Relaxed point defects in Ga2Ti2O7 (P21/c)

Each is one defect in a periodic cell, named by the atoms that it adds and removes. Nearby atoms may have rearranged, and its site needn't be the most stable one. Unless it was free, the lattice is the bulk crystal's, which may come from another functional.

Ti in place of one Ga atom (Ga15O56Ti17, charge +1), loosely relaxed in r2SCAN:
88
Lattice="-1.7323 0 10.7679 9.5487 0 5.4843 -0.8662 9.8133 5.384" pbc="T T T"
O 3.277 0.008 1.94
O 0.236 2.207 1.869
O 1.039 0.042 3.501
Ti 1.178 1.827 3.54
O -0.223 2.681 4.536
O 4.982 2.705 4.614
O 2.874 4.902 4.628
O 2.111 2.135 5.264
O 4.327 0.01 5.418
O 1.351 7.676 5.541
O 0.61 4.909 6.14
Ga 0.735 3.093 6.266
Ga 5.945 3.08 6.29
Ti 3.333 1.152 6.366
Ti 8.527 1.15 6.395
Ti -0.277 6.07 7.136
O -0.663 2.204 7.242
Ti 4.926 6.06 7.205
O 2.422 0.001 7.328
O 4.551 2.201 7.309
Ga 2.314 7.987 7.258
O 7.644 0.002 7.387
O 1.698 2.765 7.957
O 6.902 2.768 8.016
O -1.283 4.911 8.066
O 3.907 4.9 8.125
O 9.089 4.888 8.179
O 0.902 7.069 8.234
O 6.118 7.041 8.298
Ga 0.312 1.816 8.923
O 3.273 7.606 8.933
Ga 5.509 1.818 8.985
Ti 2.895 3.751 9.052
Ti 8.056 3.765 9.111
O -1.09 2.698 9.937
Ga 1.876 6.735 9.949
Ti -0.752 8.615 9.877
Ti 4.486 8.66 9.888
O 4.112 2.69 10.003
O 1.972 4.905 10.009
Ga 7.066 6.748 10.023
O 7.172 4.918 10.087
O 1.271 2.132 10.651
O 6.482 2.14 10.703
O -1.729 0.005 10.767
O 0.477 7.692 10.92
O 5.674 7.683 10.992
Ga -0.102 3.099 11.576
O -0.238 4.916 11.591
O 4.964 4.911 11.6
O 2.829 7.123 11.623
Ti 2.479 1.142 11.728
Ga 5.077 3.083 11.672
O 8.038 7.124 11.698
Ti 7.646 1.144 11.807
Ti -1.163 6.057 12.563
Ti 4.075 6.083 12.56
O 3.669 2.216 12.693
Ga 1.441 7.984 12.659
Ga 6.634 7.989 12.71
O 0.84 2.78 13.35
O 6.042 2.756 13.387
O 3.068 4.932 13.498
O 0.048 7.042 13.62
O 5.262 7.045 13.679
O -0.68 9.806 14.244
O 2.41 7.604 14.323
O 4.545 9.804 14.307
Ga 4.647 1.824 14.361
Ti 2.069 3.775 14.419
O 7.61 7.595 14.398
Ti 7.242 3.75 14.46
Ti -1.579 8.654 15.223
Ga 1.011 6.733 15.343
Ti 3.64 8.642 15.272
O 6.337 4.885 15.448
Ga 6.194 6.708 15.408
O 5.595 2.124 16.092
O 2.624 9.795 16.203
O 7.813 9.799 16.254
O 4.826 7.662 16.373
O 4.106 4.907 17.003
O 1.975 7.108 17.016
O 7.19 7.11 17.07
Ga 5.776 7.969 18.096
O 5.89 9.799 18.155
O 3.66 9.812 19.686
O 6.75 7.593 19.767
